Relaxed surfaces of CuGaTeSe (I212121)

Miller indices refer to the conventional cell with roughly a = 5.9 Å, b = 5.9 Å, c = 11.7 Å. A slab's termination, or an adsorbate's site, needn't be the most stable one. Unless it was free, the lattice is the bulk crystal's, which may come from another functional.

A (110) slab (6 Cu, 6 Ga, 6 Se and 6 Te atoms), relaxed in r2SCAN+rVV10 with the first 8 atoms held:
24
Lattice="7.0572 0 0 -2.2863 6.6766 0 0 0 24.5816" pbc="T T F"
Te 0.606 5.786 11.233
Cu 0.739 3.248 11.297
Ga 3.066 6.628 11.297
Te 5.352 2.552 11.361
Ga 1.694 0.033 13.348
Se 1.781 2.492 13.348
Cu 4.02 3.413 13.348
Se 4.166 5.83 13.349
Te 0.639 5.934 6.798
Te 5.252 2.52 7.065
Ga 0.372 3.683 7.843
Cu 4.987 0.137 7.855
Cu -0.462 6.581 9.023
Ga 4.054 3.358 9.223
Se 1.79 2.403 9.301
Se 4.235 5.82 9.309
Te 5.241 2.338 15.355
Ga 0.602 3.28 15.357
Te 0.69 5.875 15.46
Cu 3.233 6.402 15.529
Cu 1.218 0.238 16.92
Ga 3.75 3.742 16.91
Se 1.683 2.566 17.395
Se 4.051 5.898 17.718

A (102) slab (12 Cu, 12 Ga, 12 Se and 12 Te atoms), relaxed in r2SCAN+rVV10:
48
Lattice="5.816 0 0 0 16.3071 0 0 0 24.6626" pbc="T T F"
Te 2.815 3.053 6.778
Te 2.887 11.254 7.043
Se 2.944 7.017 7.135
Se 2.86 15.179 7.156
Cu 3.81 0.952 7.718
Ga 4.036 4.963 7.813
Ga 3.96 9.058 7.806
Cu 4.083 13.321 7.894
Cu 1.827 3.028 9.136
Cu 1.531 6.94 9.12
Ga 1.581 15.244 9.122
Te 0.081 1.102 9.153
Se 0.103 4.976 9.304
Ga 1.531 11.335 9.302
Se 0.089 13.261 9.344
Te 0.139 9.077 9.389
Te 3.008 7.119 11.21
Cu 4.376 13.121 11.212
Ga 4.478 1.004 11.338
Se 2.991 2.998 11.263
Ga 4.464 4.95 11.303
Se 2.983 11.145 11.297
Te 2.936 15.215 11.377
Cu 4.453 9.219 11.455
Cu 1.545 2.911 13.208
Ga 1.57 11.127 13.325
Te 0.028 13.223 13.286
Se 0.075 0.986 13.366
Ga 1.556 7.18 13.36
Se 0.083 9.133 13.4
Te 0.1 5.011 13.452
Cu 1.468 15.316 13.45
Te 3.047 3.054 15.273
Se 2.997 15.177 15.319
Ga 4.439 0.796 15.36
Se 3.011 7.155 15.358
Cu 4.439 5.191 15.543
Cu 4.735 9.103 15.527
Te 2.989 11.029 15.51
Ga 4.489 13.194 15.54
Ga 1.128 7.167 16.85
Cu 1.175 15.116 16.768
Ga 1.052 3.073 16.856
Cu 0.902 11.178 16.945
Se 0.036 5.114 17.527
Se 5.768 13.259 17.507
Te 5.795 0.876 17.619
Te 5.723 9.078 17.884

A (012) slab (12 Cu, 12 Ga, 12 Se and 12 Te atoms), relaxed in r2SCAN+rVV10:
48
Lattice="5.7889 0 0 0 16.3457 0 0 0 24.6867" pbc="T T F"
Te 4.339 4.099 6.933
Te 4.279 12.214 6.903
Se 4.314 8.306 7.029
Se 4.327 0.142 7.303
Cu 5.285 14.369 7.678
Ga 5.29 6.369 7.788
Cu 5.496 10.187 7.802
Ga 5.495 2.081 8.032
Cu 3.097 8.32 9.091
Cu 3.094 4.105 9.2
Ga 3.088 12.198 9.153
Te 1.597 6.198 9.29
Se 1.56 10.233 9.271
Te 1.41 14.243 9.287
Ga 2.908 16.325 9.283
Se 1.65 2.14 9.371
Cu 0.047 2.192 11.18
Se 4.456 4.19 11.24
Ga 0.086 10.352 11.22
Te 4.495 0.033 11.341
Te 4.323 8.228 11.336
Se 4.398 12.305 11.282
Ga 0.129 6.176 11.458
Cu 0.083 14.222 11.458
Ga 3.023 4.171 13.229
Cu 2.977 12.471 13.229
Te 1.601 10.314 13.346
Te 1.429 2.119 13.351
Se 1.562 6.157 13.447
Se 1.503 14.388 13.405
Cu 2.942 8.155 13.506
Ga 2.981 16.341 13.466
Se 4.545 8.207 15.316
Se 4.455 0.114 15.416
Te 4.492 4.149 15.397
Ga 0.014 10.367 15.404
Te 4.305 12.45 15.4
Cu 0.2 6.242 15.487
Ga 0.193 14.495 15.533
Cu 0.203 2.027 15.596
Ga 2.6 8.266 16.655
Cu 2.601 0.16 16.884
Ga 2.395 3.978 16.899
Cu 2.39 12.324 17.009
Se 1.433 10.205 17.383
Se 1.419 2.041 17.658
Te 1.445 6.248 17.754
Te 1.384 14.479 17.783

A (011) slab (6 Cu, 6 Ga, 6 Se and 6 Te atoms), relaxed in r2SCAN+rVV10 with the first 10 atoms held:
24
Lattice="5.7889 0 0 2.8944 6.4363 0 0 0 29.1103" pbc="T T F"
Cu 5.789 0.823 11.603
Se 4.342 2.628 12.319
Ga 5.789 4.497 13.002
Te 1.357 0.067 13.616
Ga 2.894 2.072 14.23
Se 7.236 3.942 14.914
Cu 2.894 5.747 15.629
Te 4.432 1.38 16.21
Cu 5.789 3.451 16.792
Se 4.342 5.255 17.507
Se 4.394 0.057 7.326
Te 4.19 3.954 8.14
Ga 5.434 1.767 8.516
Ga 5.751 5.841 9.028
Se 1.565 1.373 9.856
Cu 3.067 3.236 10.331
Te 7.311 5.173 11.015
Ga 2.856 0.697 18.168
Te 1.387 2.767 18.824
Ga 3.043 4.709 19.535
Se 4.425 0.201 20.001
Cu 5.324 2.459 20.471
Cu 5.812 5.263 21.006
Te 3.951 4.006 21.866

A (101) slab (6 Cu, 6 Ga, 6 Se and 6 Te atoms), relaxed in r2SCAN+rVV10 with the first 10 atoms held:
24
Lattice="5.816 0 0 -2.908 6.4302 0 0 0 29.2691" pbc="T T F"
Cu 1.454 3.978 11.801
Te 0 1.953 12.299
Ga -1.454 6.341 12.992
Se 2.908 4.476 13.672
Ga 4.362 2.611 14.353
Te 2.908 0.569 15.045
Cu 1.454 4.974 15.544
Se 0 3.173 16.257
Cu 1.454 1.372 16.97
Te 2.908 5.777 17.469
Te -0.051 4.604 7.036
Se -0.075 0.611 8.429
Ga 0.976 2.732 8.374
Ga -1.419 5.314 9.11
Te 2.969 3.211 9.897
Cu 4.38 1.124 10.352
Se -0.006 5.779 11.087
Ga -1.411 3.774 18.187
Se 2.95 1.871 18.78
Ga 4.411 0.035 19.569
Cu 1.206 1.938 20.32
Te 0.106 4.343 20.268
Cu -1.625 5.833 21.084
Se 5.427 0.797 21.593

A (114) slab (10 Cu, 10 Ga, 10 Se and 10 Te atoms), relaxed in r2SCAN+rVV10 with the first 12 atoms held:
40
Lattice="8.2059 0 0 4.0646 10.0153 0 0 0 26.0947" pbc="T T F"
Cu 3.072 4.87 11.749
Ga 7.175 4.912 11.809
Te 7.229 7.512 11.835
Te 11.205 7.407 11.908
Se 1.04 0.771 13.047
Se 5.143 0.77 13.048
Ga 5.114 8.326 13.11
Cu 9.217 8.367 13.169
Cu 7.195 1.508 14.102
Ga 3.092 1.55 14.161
Te 3.146 4.15 14.187
Te 7.121 4.045 14.26
Te 3.078 3.239 7.605
Se 4.937 7.225 8.187
Se 9.225 7.186 8.39
Cu 4.366 5.038 8.815
Ga 10.025 5.064 9.026
Te 7.225 0.817 9.283
Te 3.035 0.921 9.283
Cu 6.985 7.568 9.307
Ga 11.313 8.21 9.39
Cu 1.037 1.438 10.743
Ga 5.175 1.537 10.709
Se 5.176 4.002 10.781
Se 9.187 3.889 10.909
Se 5.099 7.395 15.375
Se 9.269 7.423 15.393
Ga 9.232 4.947 15.535
Cu 5.121 4.931 15.637
Cu 7.202 8.095 16.358
Te 7.44 0.732 16.56
Te 3.16 0.659 16.672
Ga 11.271 8.09 16.661
Ga 5.33 2.066 17.072
Cu 1.243 2.157 17.211
Se 9.015 4.336 17.801
Se 5.17 4.221 17.952
Cu 2.99 5.022 18.113
Ga 6.217 6.9 18.208
Te 3.57 7.327 19.057

A (111) slab (12 Cu, 12 Ga, 12 Se and 12 Te atoms), relaxed in r2SCAN+rVV10 with the first 20 atoms held:
48
Lattice="8.2059 0 0 4.0838 12.1947 0 0 0 25.4185" pbc="T T F"
Ga 7.156 8.413 10.537
Cu 3.053 8.345 10.561
Se 3.063 1.035 10.994
Se 7.165 1.035 10.994
Cu 9.198 12.018 11.427
Ga 5.095 11.95 11.451
Te 9.144 4.408 11.9
Te 5.168 4.451 12.02
Cu 7.156 2.937 12.493
Ga 3.053 3.005 12.469
Se 3.044 7.823 12.926
Se 7.146 7.823 12.926
Ga 9.198 6.543 13.383
Cu 5.095 6.611 13.359
Te 9.125 11.195 13.832
Te 5.149 11.238 13.952
Cu 7.137 9.725 14.425
Ga 11.24 9.793 14.4
Se 3.043 2.416 14.858
Se 7.147 2.416 14.857
Se 7.156 12.136 7.012
Se 11.272 12.163 7.201
Te 5.118 3.215 7.948
Te 1.183 3.307 8.005
Cu 5.182 11.341 7.955
Ga 9.133 11.371 7.966
Cu 3.105 1.74 8.628
Ga 7.293 1.937 8.676
Se 3.124 6.592 8.97
Se 7.197 6.508 9.095
Ga 5.069 5.306 9.507
Cu 9.35 5.382 9.501
Te 5.035 9.808 9.936
Te 9.279 9.856 10.056
Ga 5.099 1.151 15.356
Cu 1.021 1.095 15.546
Cu 3.074 4.577 15.669
Ga 6.949 4.63 15.661
Te 9.176 5.911 15.987
Te 4.966 6.117 15.974
Cu 8.984 8.389 16.607
Se 11.154 9.23 16.733
Se 6.877 9.295 16.807
Cu 11.191 11.442 17.483
Ga 6.916 11.548 17.509
Te 5.044 0.654 17.909
Te 0.817 0.736 18.08
Ga 4.914 8.076 18.253

A (001) slab (12 Cu, 12 Ga, 12 Se and 12 Te atoms), relaxed in r2SCAN+rVV10:
48
Lattice="5.816 0 0 0 11.5778 0 0 0 31.4857" pbc="T T F"
Te 0.451 3.743 7.125
Te 2.352 1.635 7.204
Ga 4.314 2.747 8.668
Ga 5.579 9.684 8.861
Cu 1.46 0.05 9.002
Cu 1.145 5.21 9.006
Se 0.037 7.14 9.781
Se 3.041 10.085 9.916
Se 3.043 4.317 10.048
Se 5.693 1.388 10.166
Cu 1.422 8.639 11.093
Cu 1.444 2.933 11.272
Ga 4.469 5.88 11.321
Ga 4.202 11.512 11.472
Te 2.89 7.343 12.799
Te 0.021 9.991 12.817
Te 2.834 1.558 12.924
Te 5.805 4.271 12.877
Ga 1.484 5.787 14.361
Cu 4.374 8.643 14.403
Ga 1.408 11.546 14.393
Cu 4.342 2.914 14.45
Se 5.774 1.445 15.731
Se 0.001 7.213 15.724
Se 2.926 10.103 15.702
Se 2.899 4.344 15.757
Cu 4.376 5.775 17.048
Cu 4.326 11.57 17.013
Ga 1.404 2.9 17.098
Ga 1.487 8.646 17.063
Te 0.056 10.24 18.526
Te 2.891 1.378 18.585
Te 2.884 7.096 18.636
Te 0.006 4.452 18.667
Ga 4.509 8.62 19.985
Ga 4.238 2.986 20.136
Cu 1.438 0.037 20.186
Cu 1.484 5.749 20.366
Se 3.014 10.073 21.289
Se 5.662 1.423 21.412
Se 5.67 7.191 21.539
Se 2.857 4.244 21.681
Cu 1.744 2.316 22.453
Cu 1.43 8.737 22.452
Ga 3.129 6.793 22.59
Ga 4.39 11.432 22.79
Te 2.437 0.849 24.335
Te 0.537 10.318 24.253
